Monoclinic NaLiCdI4 from first principles

NaLiCdI4 was modelled from Na2CdBr4 (Cmmm; itself a constructed crystal) by replacing Br by I, then replacing 50% of the Na by Li in an ordered pattern.

Our DFT code relaxed the cell in r2SCAN, with our DFT code's soft PAW datasets, plane waves to 500 eV, Gaussian smearing of 0.02 eV. That geometry also served for the hybrid HSE06 (Quantum ESPRESSO). A copy was also relaxed with PBEsol (our DFT code).

Computing times, on virtual CPUs of a shared AMD EPYC server
Method | k-points | One run
r2SCAN (our DFT code) | 4×4×6 | 65 s on 1 CPU
PBEsol (our DFT code) | 4×4×6 | 32 s on 1 CPU
OFR2 (VASP) | 4×4×6 | not given
r2SCAN+D3(BJ)-ATM (our DFT code) | 4×4×6 | 32 s on 1 CPU
HSE06 (Quantum ESPRESSO) | 2×2×3 | not given
DD-RSH-CAM (VASP) | 2×2×3 | not given
HSE06+BSE (VASP) | 5×5×8 | not given
One run is the wall time to compute the 7-atom cell from scratch, at fixed geometry with those k-points, plus any analysis of its bands, orbitals and charges, which differs between methods. One run of DD-RSH-CAM (VASP) leaves out the run for its permittivity. The time of a method with +BSE in its name includes its semilocal bands and screening, but not the run whose gap it borrows.

The HSE06 k-mesh misses a band edge, which was reached by a step of 0.45 eV along the r2SCAN bands. Spin-orbit coupling is left out of the properties listed below, though the crystal holds I. The formation energy's elemental references include the I2 molecule.

Property | Method and value
Band gap (eV) | r2SCAN gives 2.77, HSE06 gives 3.31, PBEsol gives 2.23
Formation energy (eV/atom) | r2SCAN gives −1.258, PBEsol gives −1.127
Volume per atom (Å³) | r2SCAN gives 34.26, PBEsol gives 32.83
Mean static permittivity | r2SCAN gives 9.8, PBEsol gives 9.4
Bulk modulus (GPa) | PBEsol gives 15
Harmonic-mean electron mass (m_e) | r2SCAN gives 0.496, PBEsol gives 0.457

In r2SCAN the gap is indirect; the valence edge is mainly I p; the conduction edge is mainly Cd s and I p. The hybrid DD-RSH-CAM in the program VASP disagrees on the band gap, giving 4.38 eV. Excitons were added by the Bethe-Salpeter equation (HSE06+BSE, in VASP), on r2SCAN bands moved rigidly to the gap of HSE06. In tests, such excitons' binding energies lay 10 to 90% above those of published calculations. The ions are held still. In a polar crystal their screening weakens the real binding, at times severalfold if it is well under 1 eV. The equation's k-mesh and limited bands can put its refractive index 5% off, or 10% near the absorption edge. HSE06's gap is often 1 to 3 eV too narrow in a wide-gap crystal, and about 1 eV in a thin film, which puts the excitons too low by as much, and an index up to 15% too high. In HSE06+BSE, the lowest direct exciton's binding energy is 0.59 eV and the mean refractive index at 589 nm is 2.24. The binding energy counts from the smallest direct gap, and that exciton is dark or weak.

At 0 K, r2SCAN finds no imaginary vibration at the zone centre.

The crystal is monoclinic (P2/m). Its primitive cell in extended XYZ format, in Å:
7
Lattice="4.2956 -6.1265 0 4.5775 6.3314 0 0 0 4.3416" pbc="T T T"
Li 2.289 3.166 0
Na 2.148 -3.063 0
I 2.33 0.145 0
I 6.543 0.06 0
I 4.477 -2.911 2.171
I 4.397 3.116 2.171
Cd 4.437 0.102 2.171